Relaxed structures: Cc Cu2SiSe3(010) on Fd-3m Ge(110)

1 cell of Cu2SiSe3(010) on 2 of Ge(110), with [001] along [1-1-2]; the film is strained by +4.8% and +2.8% in the plane and −2.8% along its normal. The learned potential PET-MAD placed the film on the substrate, for up to three pairs of terminations. DFT then relaxed up to 6 Å on each side of the interface, with the rest of the substrate held and the rest of the film rigid, and the same atoms of each slab alone.

The interface (16 Cu, 44 Ge, 4 H, 24 Se and 8 Si atoms), relaxed in r2SCAN+rVV10:
96
Lattice="4.0008 5.658 0 -4.0008 5.658 0 0 0 57.6" pbc="T T F"
H 0.011 1.942 6.708
H -1.999 5.136 6.705
H 2.002 5.136 6.705
H 0.011 7.6 6.708
Ge 0.004 2.852 7.95
Ge -1.997 4.229 7.95
Ge 2.004 4.229 7.95
Ge 0.004 8.509 7.95
Ge 0.004 1.418 9.921
Ge -1.997 5.659 9.922
Ge 2.004 5.659 9.922
Ge 0.004 7.076 9.921
Ge 0.002 2.829 11.924
Ge -1.998 4.246 11.924
Ge 2.003 4.246 11.924
Ge 0.002 8.487 11.924
Ge 0 1.414 13.925
Ge -2 5.658 13.925
Ge 2 5.658 13.925
Ge 0 7.073 13.925
Ge 0 2.829 15.925
Ge -2 4.244 15.925
Ge 2 4.244 15.925
Ge 0 8.487 15.925
Ge 0 1.414 17.925
Ge -2 5.658 17.925
Ge 2 5.658 17.925
Ge 0 7.073 17.925
Ge 0 2.829 19.926
Ge -2 4.244 19.926
Ge 2 4.244 19.926
Ge 0 8.487 19.926
Ge 0 1.414 21.926
Ge -2 5.658 21.926
Ge 2 5.658 21.926
Ge 0 7.073 21.926
Ge 0.003 2.828 23.932
Ge -2.003 4.24 23.928
Ge 1.998 4.248 23.924
Ge -0.007 8.486 23.927
Ge -0.032 1.399 25.932
Ge -2.005 5.665 25.925
Ge 0.023 7.055 25.922
Ge 1.995 5.605 25.953
Ge -0.104 8.588 27.837
Ge 0.091 2.937 27.851
Ge -2.01 4.26 27.957
Ge 1.998 4.449 28.116
Si -2.004 5.793 29.831
Se 0.063 1.554 29.947
Cu 1.989 5.869 29.943
Se -0.075 7.21 29.924
Se -2.008 4.491 31.709
Cu 0.014 3.132 31.813
Cu 0.011 8.77 31.79
Se 2.019 4.496 31.899
Se -0.065 1.559 33.714
Cu -1.925 5.865 33.677
Si 1.861 5.865 33.704
Se 0.056 7.266 33.688
Si -0.133 3.022 35.604
Se -1.923 4.435 35.612
Se 1.931 4.379 35.565
Cu 0.09 8.696 35.616
Se 0 1.65 37.414
Cu -1.991 5.928 37.526
Cu 2.014 5.929 37.452
Se 0 7.308 37.565
Cu 0.084 3.041 39.362
Se -2.069 4.377 39.411
Se 2.072 4.436 39.364
Si -0.138 8.682 39.374
Se -0.069 7.208 41.245
Se 0.077 1.606 41.293
Si -2.133 5.851 41.284
Cu 2.09 5.867 41.297
Se -2 4.479 43.094
Cu 0.013 8.758 43.132
Cu 0.009 3.099 43.207
Se 2.001 4.479 43.246
Cu -1.916 5.87 45.042
Se 0.072 7.266 45.045
Se -0.069 1.548 45.091
Si 1.862 5.853 45.055
Se -1.93 4.409 46.934
Se 1.92 4.365 46.914
Si -0.132 3.001 46.972
Cu 0.103 8.658 47.068
Se 0.008 1.624 48.758
Cu 2.008 5.893 48.838
Cu -2.024 5.802 48.922
Se -0.036 7.215 48.984
Cu -0.07 3.59 50.093
Si -0.02 9.138 50.124
Se 2.09 4.458 50.796
Se -2.16 4.431 50.913

The strained slab of Cc Cu2SiSe3(010) alone (16 Cu, 24 Se and 8 Si atoms), relaxed in r2SCAN+rVV10:
48
Lattice="4.0008 5.658 0 -4.0008 5.658 0 0 0 34.56" pbc="T T F"
Se -0.153 7.254 6.707
Se 0.091 1.634 6.818
Si -2.017 6.327 7.544
Cu 1.948 6.411 7.487
Se -2.049 4.356 8.621
Cu -0.055 8.636 8.678
Cu 0.014 3.08 8.756
Se 2.002 4.46 8.85
Cu -1.902 5.811 10.518
Si 1.854 5.831 10.646
Se -0.089 1.535 10.696
Se 0.053 7.24 10.671
Se 1.924 4.377 12.518
Si -0.14 3.019 12.557
Se -1.93 4.433 12.566
Cu 0.083 8.694 12.57
Se -0.007 1.648 14.367
Cu 2.007 5.926 14.405
Cu -1.998 5.926 14.48
Se -0.007 7.306 14.519
Cu 0.077 3.038 16.316
Se 2.066 4.434 16.318
Si -0.145 8.679 16.328
Se -2.076 4.375 16.365
Se 0.07 1.604 18.246
Si -2.14 5.848 18.238
Se -0.076 7.205 18.199
Cu 2.083 5.865 18.25
Se -2.007 4.477 20.048
Cu 0.006 8.755 20.086
Cu 0.002 3.096 20.16
Se 1.994 4.476 20.199
Se -0.076 1.546 22.045
Cu -1.923 5.867 21.996
Si 1.855 5.85 22.008
Se 0.065 7.263 21.998
Si -0.139 2.999 23.926
Se -1.937 4.407 23.888
Se 1.913 4.362 23.868
Cu 0.097 8.655 24.022
Se 0.001 1.622 25.712
Cu 2.001 5.891 25.792
Cu -2.031 5.799 25.875
Se -0.043 7.212 25.937
Cu -0.077 3.588 27.047
Si -0.027 9.135 27.078
Se 2.083 4.455 27.75
Se -2.167 4.428 27.866
